Relaxed structures from a DFT study of interstitial Mo in YAl3N4 (Cm)

They can include metastable forms and reference structures, such as a clean host or a free molecule. Learned potentials proposed many of the starting structures, and made any amorphous part.

A periodic cell (Al27MoN36Y9, charge +3, atomic moments summing to 0.8 μB), relaxed in r2SCAN:
73
Lattice="0 -9.8123 0 9.1326 0 5.0285 -8.6343 -4.9061 5.0669" pbc="T T T"
Y 0.212 -6.584 0.121
Y 0.101 -3.212 0.091
N -0.591 -8.4 1.048
N 2.262 -9.781 1.246
N 0.046 -4.865 1.371
N 0.098 -1.464 1.454
Mo 2.834 -7.97 1.985
Al 1.783 -4.84 2.074
Al 1.883 -1.714 2.094
Al 0.526 -9.371 2.245
Al -1.417 -11.458 2.521
Al -1.389 -4.869 2.529
Al -1.633 -8.095 2.561
N 4.632 -8.118 3.101
N -1.082 -9.742 3.461
N -1.232 -6.538 3.467
N 4.936 -4.863 3.52
N -1.285 -3.238 3.532
N 4.823 -1.629 3.452
N 1.286 -8.338 3.746
N 1.27 -4.922 3.91
N 1.292 -1.616 3.948
N -4.722 -13.049 3.989
N -4.624 -9.774 3.953
N 7.004 -9.78 3.963
N -4.694 -6.471 3.982
N 7.205 -6.549 4.034
Al -5.571 -11.372 4.294
Al 0.424 -6.593 4.372
Al -5.642 -4.874 4.411
Al 0.391 -3.261 4.446
Al -5.505 -8.142 4.469
Al 6.326 -1.708 4.621
Al 0.46 -9.85 4.693
Al 6.453 -4.786 4.673
Y 3.301 -8.152 4.909
Y 3.254 -4.87 4.947
Al 6.849 -8.184 5.019
Y 3.255 -1.608 5.002
Y -2.673 -9.822 5.078
Y -2.758 -6.518 5.077
Y -2.811 -13.026 5.18
N -6.145 -11.252 6.151
N 3.342 -9.763 6.321
N 3.367 -6.52 6.27
N -2.315 -4.902 6.342
N 3.439 -3.251 6.32
N -2.222 -11.394 6.413
N -2.508 -8.176 6.402
N 0.202 -6.591 6.435
N 0.27 -3.258 6.433
N -5.813 -8.168 6.546
N 6.011 -11.415 6.577
N 0.192 -9.741 6.565
N 6.032 -4.869 6.593
N 5.862 -8.121 6.65
Al -0.59 -4.897 6.862
Al -0.542 -11.447 7.148
Al 4.986 -9.78 7.141
Al -0.81 -8.141 7.169
Al 4.973 -6.462 7.158
Al 5.062 -3.259 7.171
Al 1.933 -6.569 7.389
Al 1.96 -3.247 7.397
Al 1.91 -9.726 7.471
Al -3.943 -8.18 7.554
Al -3.175 -4.864 7.924
Al -3.076 -11.421 7.993
N 1.985 -4.891 8.301
N 1.911 -11.411 8.352
N 2.013 -8.127 8.497
N -1.297 -8.1 9.092
Y 0.428 -5.115 9.766

A periodic cell (Al27MoN36Y9, charge +3, atomic moments summing to 2.7 μB), relaxed in r2SCAN:
73
Lattice="0 -9.8123 0 9.1326 0 5.0285 -8.6343 -4.9061 5.0669" pbc="T T T"
N -0.197 -8.179 1.248
N 0.154 -4.997 1.309
N 0.154 -1.547 1.312
Al 1.472 -8.178 2.024
Al 1.86 -4.989 2.042
Al 1.862 -1.553 2.044
Al -1.307 -4.967 2.418
Al -1.307 -1.578 2.419
Al -1.464 -8.179 2.553
Al 5.439 -6.449 3.002
Al 5.437 -0.1 3.001
N -1.023 -3.272 3.237
N -1.313 -9.85 3.521
N 4.857 -8.181 3.516
N -1.312 -6.507 3.519
N 4.85 -4.829 3.548
N 4.851 -1.722 3.549
N 1.333 -11.391 3.903
N -4.704 -9.818 3.939
N 1.133 -8.176 3.884
N -4.702 -6.537 3.938
N 7.106 -6.519 3.929
N 1.332 -4.963 3.903
N 7.107 -0.028 3.929
N -4.599 -13.082 4.109
Al 0.539 -3.272 4.288
Al -5.624 -11.424 4.36
Al -5.556 -8.178 4.428
Al -5.623 -4.932 4.361
Al 0.336 -9.822 4.462
Al 0.336 -6.534 4.462
Al 6.43 -8.18 4.748
Al 6.404 -4.76 4.653
Al 6.404 -1.787 4.654
Y -2.393 -3.281 4.835
Y 3.124 -8.179 4.896
Y 3.239 -4.904 5.034
Y 3.239 -1.641 5.035
Y -2.832 -9.853 5.123
Y -8.5 -8.177 5.137
Y -2.831 -6.51 5.122
N -6.104 -14.574 6.305
N -6.104 -11.594 6.306
N 3.343 -9.765 6.302
N 3.342 -6.593 6.301
N -2.577 -11.598 6.391
N -2.563 -8.182 6.425
N -2.576 -4.77 6.392
N 0.121 -3.273 6.369
N 3.414 -3.273 6.409
Mo -4.515 -13.081 6.467
N 0.081 -9.815 6.478
N -5.815 -8.178 6.525
N 0.081 -6.545 6.479
N 5.967 -8.178 6.594
N 6.034 -4.9 6.566
N 6.034 -1.644 6.567
Al -0.745 -11.469 7.026
Al -0.745 -4.893 7.027
Al 5.005 -9.801 7.133
Al 5.005 -6.555 7.132
Al -0.849 -8.18 7.156
Al 5.079 -3.272 7.159
Al 1.862 -9.787 7.419
Al 1.862 -6.572 7.419
Al 1.864 -3.274 7.388
Al -4.03 -8.181 7.543
N 1.944 -11.458 8.33
N 1.945 -4.901 8.331
N 1.971 -8.18 8.428
N -1.288 -8.179 9.082
Y 0.508 -11.447 10.002
Y 0.508 -4.911 10.003

A periodic cell (Al27MoN36Y9, charge +5, atomic moments summing to 0.8 μB), relaxed in r2SCAN:
73
Lattice="0 -9.8123 0 9.1326 0 5.0285 -8.6343 -4.9061 5.0669" pbc="T T T"
Y 0.109 -3.218 0.116
N -0.581 -8.433 1.038
N 0.087 -4.895 1.357
N 0.174 -1.416 1.454
Mo 2.723 -8.075 2.072
Al 1.799 -4.847 2.085
Al 1.948 -1.739 2.12
Al 0.413 -9.473 2.25
Al -1.638 -8.073 2.55
Al -1.366 -4.875 2.506
Al -1.4 -1.649 2.503
N 4.496 -8.12 2.961
N 4.779 -1.631 3.449
N -1.063 -9.723 3.47
N -1.218 -6.535 3.464
N 4.916 -4.871 3.523
N -1.237 -3.234 3.484
N 1.365 -8.297 3.657
N 1.311 -11.389 3.94
N 1.292 -4.904 3.911
N -4.71 -13.044 3.996
N -4.633 -9.787 3.988
N 6.934 -9.756 3.967
N 7.17 -6.571 4.024
N -4.692 -6.475 3.985
Al -5.576 -11.39 4.294
Al -5.613 -4.868 4.338
Al 0.417 -6.526 4.393
Al 0.411 -3.244 4.431
Al -5.511 -8.143 4.472
Al 6.293 -1.706 4.616
Al 0.468 -9.856 4.711
Al 6.442 -4.783 4.666
Y 3.248 -11.407 5.038
Y 3.41 -8.157 5.001
Al 6.862 -8.19 5.034
Y 3.256 -4.86 4.975
Y -2.768 -13.018 5.117
Y -2.669 -9.807 5.09
Y -2.757 -6.518 5.079
Y -8.46 -11.5 5.155
N -6.148 -11.382 6.233
N -6.207 -14.671 6.339
N 3.37 -6.512 6.295
N -2.337 -4.879 6.327
N 3.444 -3.241 6.348
N -2.243 -11.406 6.403
N 3.341 -9.754 6.364
N -2.509 -8.167 6.416
N 0.201 -6.572 6.424
N 0.271 -3.239 6.415
N -5.8 -8.193 6.545
N 6.027 -11.406 6.582
N 0.191 -9.728 6.561
N 5.843 -8.12 6.639
N 6.044 -4.865 6.59
Al -0.605 -4.872 6.813
Al -0.563 -11.444 7.133
Al 4.994 -9.797 7.178
Al -0.816 -8.127 7.178
Al 4.988 -6.442 7.171
Al 5.078 -3.253 7.171
Al 1.925 -6.561 7.4
Al 1.949 -3.236 7.403
Al 1.896 -9.718 7.501
Al -3.951 -8.189 7.552
Al -3.209 -4.888 7.895
Al -3.108 -11.409 7.966
N 1.973 -4.877 8.317
N 1.911 -11.406 8.368
N 1.997 -8.111 8.512
N -1.297 -8.08 9.104
Y 0.368 -5.151 9.702

A periodic cell (Al27MoN36Y9, charge -2), relaxed in r2SCAN:
73
Lattice="0 -9.8123 0 9.1326 0 5.0285 -8.6343 -4.9061 5.0669" pbc="T T T"
Y -0.021 -9.797 0.089
N 0.3 -8.171 1.426
N 0.071 -4.965 1.376
N 0.166 -1.651 1.419
N 2.703 -6.51 1.494
N 2.657 -3.282 1.477
Al 1.797 -4.924 2.113
Al 1.978 -8.173 2.171
Al 1.867 -1.635 2.156
N -3.124 -8.37 2.343
Al -4.11 -6.591 2.436
N -3.111 -4.959 2.385
Al -4.157 -3.336 2.46
N -3.13 -11.509 2.621
Al -1.2 -11.447 2.676
Al -1.017 -8.254 2.69
Al -1.23 -4.943 2.699
N 4.623 -8.097 3.009
N 4.678 -1.616 3.049
N 4.606 -4.852 3.127
N -0.852 -9.844 3.636
N -0.936 -6.61 3.6
N -0.904 -3.298 3.578
Al 6.338 -7.89 3.732
Al 6.365 -1.564 3.899
N 1.538 -4.922 4.024
N 1.604 -8.18 4.064
N 1.591 -1.647 4.053
N -4.895 -13.113 4.22
N -4.955 -9.851 4.25
N -4.797 -6.62 4.216
Al 0.676 -6.559 4.528
Al 0.668 -3.274 4.528
Al 0.723 -9.814 4.581
Al -5.735 -8.201 4.627
Al -5.645 -4.959 4.607
Al -5.772 -11.497 4.663
Y -2.74 -9.793 4.74
Y -2.717 -3.22 4.827
Y -2.669 -6.593 4.953
Y 3.635 -8.284 5.105
Y 8.792 -6.612 5.096
Y 3.514 -4.965 5.057
Y 8.918 -3.275 5.109
Y 3.605 -1.633 5.065
Mo 6.437 -9.347 5.671
N -2.533 -11.363 6.184
N -2.483 -4.885 6.197
N -2.49 -8.312 6.341
N 0.253 -6.481 6.436
N 3.446 -3.3 6.431
N 0.252 -3.246 6.44
N 3.22 -9.912 6.519
N 0.221 -9.762 6.464
N 3.463 -6.619 6.458
N -5.893 -4.937 6.532
Al -0.705 -11.417 6.82
Al -0.647 -8.074 6.909
Al -0.746 -4.845 6.925
Al -4.167 -11.383 7.199
Al -4.21 -8.136 7.24
Al -4.081 -4.873 7.23
Al 4.756 -10.041 7.527
Al 1.918 -6.564 7.533
Al 1.916 -3.278 7.548
Al 1.78 -9.845 7.622
Al -2.225 -9.624 8.145
N -1.375 -11.205 8.545
N 1.945 -4.942 8.49
N 1.792 -11.503 8.612
N 1.833 -8.168 8.569
N -1.34 -8.078 8.678
N -1.412 -4.771 8.698

A periodic cell (Al27MoN36Y9, charge -3, atomic moments summing to 0.5 μB), relaxed in r2SCAN:
73
Lattice="0 -9.8123 0 9.1326 0 5.0285 -8.6343 -4.9061 5.0669" pbc="T T T"
N 0.055 -4.95 1.369
N 0.159 -1.676 1.447
N -0.201 -8.334 1.474
Al 1.728 -4.927 2.221
Al -1.41 -4.934 2.526
N 2.8 -3.335 2.496
Al 1.707 -1.73 2.461
Al -1.391 -11.461 2.557
N 2.71 -9.87 2.618
Al 1.263 -8.516 2.564
Al -1.604 -8.221 2.622
Al 4.726 -3.287 2.648
N 5.026 -8.244 3.477
N 5.065 -4.937 3.53
N -1.342 -3.322 3.496
N 5.005 -1.664 3.543
N -4.546 -12.829 3.633
N -1.514 -9.871 3.634
N -4.682 -9.701 3.609
N -1.45 -6.55 3.562
N -4.642 -6.368 3.617
Al -5.463 -8.03 3.931
Al -5.576 -11.304 4.003
N 1.054 -5.028 4.051
N 0.954 -11.486 4.215
Al -5.414 -4.642 4.16
N 0.844 -8.254 4.311
Al 6.558 -1.628 4.536
Al 6.567 -8.287 4.617
Al 0.148 -6.567 4.64
Al 6.589 -4.847 4.599
Al 0.238 -3.36 4.578
Al 0.072 -9.893 4.736
Y 3.108 -8.14 4.651
Y 3.197 -4.838 4.723
Y 3.15 -1.576 4.765
Y -8.355 -8.197 5.075
Y -3.004 -6.543 5.134
Y -8.295 -4.942 5.11
Y -2.833 -13.14 5.178
Y -8.334 -11.584 5.193
Y -3.111 -9.905 5.217
N -6.013 -11.027 5.875
N 3.344 -9.744 6.11
N 3.341 -6.507 6.076
N 3.404 -3.238 6.136
N -2.196 -11.473 6.377
N -2.559 -8.222 6.421
N 6.091 -4.858 6.446
N 6.121 -1.58 6.421
Mo -5.433 -12.724 6.477
N 5.99 -8.145 6.453
N -2.419 -4.992 6.478
N 0.157 -3.36 6.537
N 0.089 -9.778 6.641
N 0.08 -6.544 6.588
Al 5.047 -9.78 6.881
Al 5.035 -6.454 6.868
Al 5.119 -3.181 6.898
Al -0.541 -11.485 7.194
Al -0.836 -8.171 7.181
Al -0.752 -4.936 7.219
Al 1.882 -9.725 7.27
Al 1.904 -6.47 7.271
Al 1.929 -3.267 7.276
Al -3.882 -4.982 7.647
Al -3.08 -11.489 7.946
N 1.877 -11.398 8.191
N 1.985 -8.094 8.23
N 2.06 -4.85 8.269
N -1.301 -11.498 9.053
N -1.18 -8.16 9.089
N -1.139 -4.933 9.115

A periodic cell (Al27MoN36Y9, charge -4), relaxed in r2SCAN:
73
Lattice="0 -9.8123 0 9.1326 0 5.0285 -8.6343 -4.9061 5.0669" pbc="T T T"
N 0.225 -4.92 1.384
N 0.226 -1.594 1.384
N -0.079 -8.161 1.494
Al 1.761 -4.915 2.425
N 2.803 -3.257 2.355
Al 1.765 -1.598 2.425
Al 1.485 -8.157 2.474
Al -1.322 -4.901 2.491
Al -1.32 -1.616 2.49
N 2.772 -9.718 2.572
Al -1.495 -8.163 2.604
N 2.769 -6.604 2.567
Al 4.709 -3.261 2.662
Al -5.41 -8.172 3.22
N -1.291 -3.257 3.437
N -4.588 -9.754 3.546
N -4.587 -6.589 3.538
N 5.019 -4.922 3.521
N -4.63 -3.268 3.543
N 5.021 -1.6 3.524
N -1.434 -9.845 3.562
N 5.082 -8.168 3.635
N -1.438 -6.482 3.565
Al -5.472 -11.394 3.903
Al -5.473 -4.952 3.892
N 1.038 -11.418 4.188
N 0.905 -8.163 4.242
N 1.034 -4.908 4.187
Al 6.598 -4.925 4.483
Al 6.601 -1.595 4.485
Al 0.144 -9.819 4.636
Al 6.661 -8.168 4.569
Al 0.141 -6.508 4.638
Al 0.235 -3.258 4.601
Y 3.154 -8.167 4.675
Y 3.216 -4.954 4.79
Y 3.218 -1.566 4.79
Y -8.15 -14.609 5.127
Y -2.859 -13.074 5.114
Y -8.164 -11.527 5.122
Y -3.025 -9.881 5.144
Y -8.351 -8.163 5.07
Y -3.035 -6.456 5.146
Mo -5.348 -13.087 5.784
N 3.425 -3.258 6.076
N 3.389 -9.722 6.18
N 3.387 -6.608 6.173
N -2.631 -8.168 6.392
N 6.099 -8.167 6.448
N 6.159 -4.889 6.389
N 6.161 -1.633 6.39
N -2.436 -11.439 6.492
N -2.435 -4.897 6.493
N 0.084 -3.26 6.532
N -0.003 -9.783 6.551
N -0.005 -6.551 6.552
Al 5.187 -9.841 6.817
Al 5.184 -6.497 6.812
Al 5.145 -3.262 6.853
Al -0.905 -8.166 7.143
Al -0.763 -11.454 7.221
Al 1.779 -9.806 7.201
Al 1.779 -6.532 7.199
Al -0.761 -4.879 7.224
Al 1.902 -3.261 7.211
Al -3.863 -14.631 7.685
Al -3.87 -11.516 7.679
N 1.966 -11.409 8.087
N 1.963 -4.928 8.082
N 1.926 -8.168 8.186
N -1.08 -11.439 9.12
N -1.179 -8.166 9.055
N -1.075 -4.892 9.123

A periodic cell (Al27MoN36Y9, charge +6), relaxed in HSE06:
73
Lattice="0 -9.8123 0 9.1326 0 5.0285 -8.6343 -4.9061 5.0669" pbc="T T T"
Y -1.54 -9.802 0.993
N 0.463 -8.335 1.128
N 0.203 -4.751 1.262
N 0.454 -1.293 1.265
N 2.839 -9.825 1.834
Al 1.87 -4.802 2.074
Al 2.126 -1.711 2.185
Al 2.621 -7.987 2.498
Al -1.166 -4.831 2.47
Al -0.17 -8.099 2.928
Al -0.34 -1.671 2.949
N 4.417 -8.066 3.274
N 4.523 -1.687 3.33
N -0.866 -9.741 3.424
N -0.954 -6.508 3.374
N 4.722 -4.811 3.413
N -1.213 -3.235 3.539
N -4.478 -6.557 3.782
N -4.687 -9.928 3.9
N 1.383 -8.074 4.016
N 1.373 -4.81 4.023
N 1.249 -1.739 4.013
Al 6.104 -8.123 4.188
Al 6.189 -1.687 4.174
Al 6.363 -4.867 4.292
Al -5.496 -8.165 4.392
N -5.501 -13.334 4.627
Al 0.507 -6.363 4.623
Al -5.786 -11.336 4.671
Al 0.626 -9.815 4.74
Al 0.358 -3.386 4.697
Y -2.628 -9.806 4.823
Y -3.08 -13.096 4.922
Y -2.585 -6.507 4.945
Y -8.597 -7.937 5.047
Y 3.29 -4.905 5.043
Y 8.861 -6.501 5.123
Y 3.235 -1.872 5.148
Y 3.328 -8.153 5.302
Mo -6.93 -14.311 5.386
N 5.655 -8.328 6.147
N 5.798 -1.577 6.149
N -2.585 -11.47 6.193
N -2.599 -8.203 6.238
N 3.051 -9.986 6.308
N -2.58 -4.815 6.291
N -5.777 -8.161 6.426
N 6.189 -4.978 6.423
N 0.037 -9.818 6.539
N 0.011 -6.525 6.484
N -5.761 -11.266 6.626
N 3.315 -6.382 6.57
N 0.149 -3.276 6.599
Al 5.427 -3.289 6.678
N 3.556 -3.508 6.858
Al 5.267 -6.692 7.009
Al -0.923 -11.468 7.058
Al 4.758 -9.963 7.062
Al -0.939 -8.201 7.075
Al -0.903 -4.864 7.157
Al -3.957 -11.245 7.407
Al -4.064 -8.196 7.352
Al 1.643 -6.642 7.479
Al -3.963 -4.943 7.504
Al 1.7 -9.852 7.574
Al 1.739 -13.034 7.688
Al 3.623 -5.067 8.119
N 1.981 -8.203 8.442
N 1.778 -11.412 8.636
N 1.745 -5.067 8.574
N -1.621 -14.688 8.924
N -1.56 -11.461 8.872
N -1.408 -8.14 8.933

A periodic cell (Al27MoN36Y9, charge +5, net moment 1 μB), relaxed in HSE06:
73
Lattice="0 -9.8123 0 9.1326 0 5.0285 -8.6343 -4.9061 5.0669" pbc="T T T"
Y 0.112 -3.213 0.117
N -0.582 -8.427 1.041
N 0.084 -4.897 1.349
N 0.173 -1.409 1.442
Mo 2.719 -8.08 2.076
Al 1.795 -4.851 2.081
Al 1.95 -1.735 2.115
Al 0.41 -9.471 2.252
Al -1.363 -4.876 2.506
Al -1.398 -1.647 2.501
Al -1.641 -8.069 2.555
N 4.479 -8.123 2.976
N -1.063 -9.721 3.476
N -1.223 -6.534 3.474
N 4.916 -4.873 3.531
N -1.239 -3.232 3.483
N 4.78 -1.632 3.453
N 1.382 -8.293 3.647
N 1.317 -11.384 3.934
N 1.298 -4.903 3.91
N -4.702 -13.047 3.998
N -4.628 -9.791 3.992
N 6.931 -9.754 3.976
N 7.171 -6.573 4.027
N -4.689 -6.473 3.989
Al -5.578 -11.396 4.292
Al -5.618 -4.866 4.329
Al 0.421 -6.527 4.384
Al 0.413 -3.238 4.419
Al -5.511 -8.144 4.469
Al 6.293 -1.706 4.619
Al 0.477 -9.852 4.709
Al 6.444 -4.783 4.669
Y 3.247 -11.409 5.033
Y 3.403 -8.156 5.004
Al 6.854 -8.189 5.042
Y 3.257 -4.863 4.976
Y -2.762 -13.019 5.115
Y -2.664 -9.808 5.094
Y -2.757 -6.515 5.087
Y -8.47 -11.498 5.152
N -6.157 -11.408 6.239
N -6.207 -14.651 6.342
N 3.366 -6.512 6.291
N -2.331 -4.875 6.33
N 3.445 -3.241 6.339
N -2.251 -11.408 6.401
N 3.338 -9.758 6.355
N -2.507 -8.167 6.41
N 0.206 -6.576 6.418
N 0.276 -3.237 6.407
N -5.804 -8.195 6.544
N 6.028 -11.408 6.585
N 0.193 -9.728 6.56
N 5.838 -8.121 6.649
N 6.045 -4.866 6.593
Al -0.592 -4.874 6.795
Al -0.566 -11.445 7.124
Al 4.988 -9.802 7.177
Al -0.815 -8.125 7.18
Al 4.982 -6.44 7.172
Al 5.077 -3.252 7.168
Al 1.926 -6.563 7.403
Al 1.954 -3.236 7.4
Al 1.9 -9.722 7.501
Al -3.94 -8.192 7.558
Al -3.205 -4.886 7.898
Al -3.11 -11.414 7.97
N 1.962 -4.877 8.319
N 1.906 -11.409 8.373
N 1.994 -8.115 8.515
N -1.29 -8.08 9.11
Y 0.359 -5.135 9.704

A periodic cell (Al27MoN36Y9, charge +4), relaxed in HSE06:
73
Lattice="0 -9.8123 0 9.1326 0 5.0285 -8.6343 -4.9061 5.0669" pbc="T T T"
Y 0.164 -6.571 0.092
Y 0.115 -3.172 0.128
N -0.6 -8.388 1.051
N 0.077 -4.868 1.35
N 0.183 -1.362 1.461
Mo 2.732 -8.1 1.988
Al 1.796 -4.856 2.078
Al 1.955 -1.712 2.116
Al 0.418 -9.377 2.289
Al -1.392 -11.432 2.508
Al -1.369 -4.868 2.509
Al -1.663 -8.059 2.563
N 4.545 -8.136 3.101
N -1.092 -9.722 3.481
N -1.242 -6.519 3.48
N 4.921 -4.874 3.524
N -1.239 -3.22 3.482
N 4.809 -1.635 3.452
N 1.3 -8.316 3.713
N 1.293 -4.923 3.911
N -4.693 -13.049 3.991
N 1.323 -11.4 3.952
N -4.636 -9.793 3.974
N 6.989 -9.769 3.954
N 7.182 -6.567 4.023
N -4.681 -6.492 3.964
Al -5.581 -11.399 4.291
Al -5.596 -4.884 4.328
Al 0.411 -6.561 4.385
Al 0.417 -3.249 4.428
Al -5.512 -8.15 4.459
Al 6.322 -1.706 4.608
Al 0.471 -9.85 4.719
Al 6.448 -4.788 4.66
Y 3.278 -8.154 4.927
Y 3.268 -11.412 5.024
Al 6.826 -8.187 5.024
Y 3.261 -4.862 4.967
Y -2.76 -13.028 5.125
Y -2.682 -9.816 5.097
Y -2.767 -6.515 5.096
N -6.164 -11.388 6.208
N 3.33 -9.753 6.333
N 3.357 -6.519 6.27
N -6.121 -4.893 6.302
N -2.333 -4.882 6.336
N 3.447 -3.242 6.334
N -2.262 -11.412 6.407
N -2.503 -8.174 6.408
N 0.198 -6.585 6.431
N 0.266 -3.252 6.42
N -5.807 -8.191 6.545
N 6.033 -11.403 6.571
N 0.183 -9.745 6.576
N 6.043 -4.87 6.585
N 5.845 -8.124 6.653
Al -0.605 -4.891 6.84
Al -0.577 -11.452 7.134
Al 4.971 -6.462 7.145
Al 4.976 -9.785 7.154
Al -0.811 -8.136 7.183
Al 5.083 -3.25 7.16
Al 1.927 -6.571 7.396
Al 1.956 -3.243 7.393
Al 1.902 -9.731 7.491
Al -3.932 -8.191 7.563
Al -3.2 -4.862 7.916
Al -3.121 -11.443 7.986
N 1.983 -4.886 8.311
N 1.906 -11.42 8.368
N 1.988 -8.125 8.517
N -1.28 -8.096 9.109
Y 0.405 -5.077 9.739

A periodic cell (Al27MoN36Y9, charge +3, net moment 3 μB), relaxed in HSE06:
73
Lattice="0 -9.8123 0 9.1326 0 5.0285 -8.6343 -4.9061 5.0669" pbc="T T T"
N -0.203 -8.179 1.243
N 0.151 -4.999 1.299
N 0.152 -1.547 1.301
Al 1.466 -8.177 2.024
Al 1.859 -4.99 2.038
Al 1.86 -1.551 2.038
Al -1.302 -4.969 2.417
Al -1.302 -1.579 2.418
Al -1.464 -8.181 2.553
Al 5.443 -6.448 3
Al 5.442 -0.102 2.999
N -1.024 -3.274 3.237
N -1.315 -9.851 3.525
N 4.844 -8.181 3.5
N -1.315 -6.509 3.524
N 4.849 -4.831 3.554
N 4.851 -1.721 3.555
N 1.34 -11.389 3.901
N -4.701 -9.82 3.942
N 1.141 -8.176 3.884
N -4.701 -6.534 3.942
N 7.107 -6.519 3.93
N 1.339 -4.962 3.902
N 7.108 -0.026 3.93
N -4.587 -13.082 4.13
Al 0.54 -3.27 4.279
Al -5.626 -11.425 4.361
Al -5.555 -8.177 4.427
Al -5.625 -4.929 4.362
Al 0.337 -9.82 4.461
Al 0.337 -6.533 4.462
Al 6.426 -8.179 4.749
Al 6.405 -4.756 4.66
Al 6.405 -1.789 4.66
Y -2.379 -3.279 4.84
Y 3.125 -8.179 4.898
Y 3.24 -4.903 5.036
Y 3.24 -1.642 5.035
Y -2.832 -9.852 5.122
Y -8.498 -8.178 5.135
Y -2.83 -6.511 5.122
N -6.092 -14.562 6.311
N -6.091 -11.605 6.312
N 3.341 -9.767 6.295
N 3.339 -6.592 6.295
N -2.589 -11.603 6.387
N -2.567 -8.182 6.419
N -2.588 -4.764 6.388
N 0.121 -3.273 6.365
N 3.415 -3.273 6.408
Mo -4.516 -13.082 6.454
N 0.078 -9.815 6.478
N -5.814 -8.178 6.523
N 0.078 -6.543 6.48
N 5.963 -8.178 6.597
N 6.033 -4.899 6.573
N 6.034 -1.645 6.573
Al -0.745 -11.471 7.02
Al -0.745 -4.889 7.021
Al 5.001 -9.803 7.132
Al 5 -6.553 7.133
Al -0.854 -8.18 7.156
Al 5.079 -3.271 7.165
Al 1.864 -9.789 7.418
Al 1.863 -6.573 7.419
Al 1.865 -3.275 7.388
Al -4.025 -8.182 7.548
N 1.939 -11.459 8.334
N 1.94 -4.902 8.336
N 1.97 -8.181 8.43
N -1.284 -8.179 9.086
Y 0.505 -11.448 10.002
Y 0.505 -4.91 10.003

A periodic cell (Al27MoN36Y9, charge +2, net moment 2 μB), relaxed in HSE06:
73
Lattice="0 -9.8123 0 9.1326 0 5.0285 -8.6343 -4.9061 5.0669" pbc="T T T"
N -0.182 -8.179 1.268
N 0.112 -4.965 1.303
N 0.11 -1.584 1.302
Al 1.534 -8.181 2.024
Al 1.832 -4.984 2.022
Al 1.83 -1.558 2.022
Al -1.328 -4.95 2.432
Al -1.33 -1.596 2.432
Al -1.448 -8.179 2.568
Al 5.462 -6.462 3.015
Al 5.464 -0.089 3.016
N -1.065 -3.272 3.27
N -1.323 -9.855 3.53
N -1.323 -6.502 3.531
N 4.915 -8.183 3.57
N 4.861 -4.834 3.557
N 4.863 -1.718 3.556
N -4.7 -9.819 3.929
N 1.121 -8.176 3.886
N -4.7 -6.534 3.931
N 1.327 -4.957 3.896
N 1.327 -1.582 3.895
N 7.144 -0.038 3.949
N 7.142 -6.508 3.95
N -4.617 -13.083 4.09
Al 0.51 -3.27 4.29
Al -5.631 -11.426 4.36
Al -5.549 -8.177 4.421
Al -5.632 -4.927 4.367
Al 0.33 -9.82 4.456
Al 0.331 -6.534 4.457
Al 6.417 -4.764 4.663
Al 6.418 -1.783 4.664
Y 3.132 -8.18 4.848
Al 6.46 -8.18 4.768
Y -2.439 -3.279 4.892
Y 3.237 -4.906 5.02
Y 3.237 -1.639 5.018
Y -2.839 -9.859 5.125
Y -8.508 -8.18 5.105
Y -2.839 -6.506 5.127
N -6.17 -14.617 6.253
N -6.161 -11.551 6.251
N 3.345 -9.757 6.272
N 3.345 -6.602 6.272
N -2.551 -11.579 6.41
N -2.568 -8.183 6.411
N -2.551 -4.787 6.411
N 0.131 -3.273 6.374
N 3.408 -3.272 6.379
Mo -4.524 -13.073 6.503
N 0.086 -9.808 6.473
N -5.819 -8.179 6.521
N 0.087 -6.551 6.475
N 5.981 -8.177 6.613
N 6.021 -4.898 6.57
N 6.02 -1.646 6.569
Al -0.725 -11.465 7.039
Al -0.723 -4.896 7.041
Al 5.003 -9.796 7.123
Al -0.852 -8.18 7.144
Al 5.002 -6.559 7.125
Al 5.062 -3.272 7.172
Al 1.872 -9.784 7.401
Al 1.874 -6.575 7.403
Al 1.868 -3.274 7.378
Al -4.018 -8.182 7.55
N 1.934 -11.452 8.312
N 1.934 -4.906 8.313
N 1.984 -8.18 8.417
N -1.291 -8.18 9.073
Y 0.551 -11.452 10.035
Y 0.551 -4.908 10.037

A periodic cell (Al27MoN36Y9, charge +1, net moment 1 μB), relaxed in HSE06:
73
Lattice="0 -9.8123 0 9.1326 0 5.0285 -8.6343 -4.9061 5.0669" pbc="T T T"
N -0.193 -8.178 1.276
N 0.083 -4.942 1.301
N 0.085 -1.605 1.3
Al 1.551 -8.176 2.021
Al 1.81 -4.981 2.014
Al 1.811 -1.562 2.014
Al -1.344 -4.941 2.437
Al -1.343 -1.604 2.438
Al -1.446 -8.179 2.584
Al 5.439 -6.503 3.012
Al 5.441 -0.052 3.014
N -1.078 -3.271 3.288
N -1.328 -9.861 3.536
N -1.329 -6.495 3.539
N 4.871 -4.844 3.544
N 4.873 -1.712 3.545
N 4.964 -8.184 3.666
N -4.7 -9.823 3.933
N 1.109 -8.174 3.884
N -4.701 -6.53 3.933
N 1.317 -4.954 3.893
N 1.318 -1.584 3.892
N -4.642 -13.081 4.024
N 7.164 -6.502 3.953
N 7.166 -0.045 3.954
Al 0.491 -3.269 4.315
Al -5.623 -11.443 4.378
Al -5.543 -8.177 4.424
Al -5.622 -4.909 4.38
Al 0.327 -9.82 4.459
Al 0.327 -6.532 4.461
Al 6.427 -4.779 4.648
Al 6.429 -1.768 4.649
Y 3.136 -8.177 4.832
Al 6.49 -8.179 4.796
Y -2.49 -3.283 4.887
Y -8.555 -11.449 5.021
Y -8.555 -4.909 5.022
Y 3.24 -4.915 4.999
Y 3.241 -1.628 4.997
Y -2.842 -9.879 5.138
Y -8.516 -8.179 5.083
Y -2.843 -6.49 5.14
N -6.216 -11.53 6.232
N -6.215 -4.825 6.236
N 3.349 -9.754 6.268
N 3.348 -6.601 6.268
N 3.398 -3.271 6.339
N -2.515 -11.59 6.42
N -2.566 -8.185 6.4
N -2.514 -4.782 6.423
N 0.153 -3.274 6.382
Mo -4.495 -13.083 6.51
N 0.094 -9.805 6.472
N -5.822 -8.179 6.522
N 0.095 -6.553 6.476
N 5.99 -8.176 6.643
N 6.015 -4.897 6.56
N 6.015 -1.645 6.56
Al -0.716 -11.469 7.05
Al 5.003 -9.795 7.126
Al -0.85 -8.181 7.134
Al 5.002 -6.558 7.127
Al -0.715 -4.892 7.053
Al 5.043 -3.27 7.155
Al 1.88 -9.788 7.399
Al 1.881 -6.573 7.401
Al 1.879 -3.274 7.372
Al -4.007 -8.184 7.553
N 1.937 -11.452 8.304
N 1.938 -4.907 8.306
N 1.996 -8.181 8.413
N -1.297 -8.18 9.058
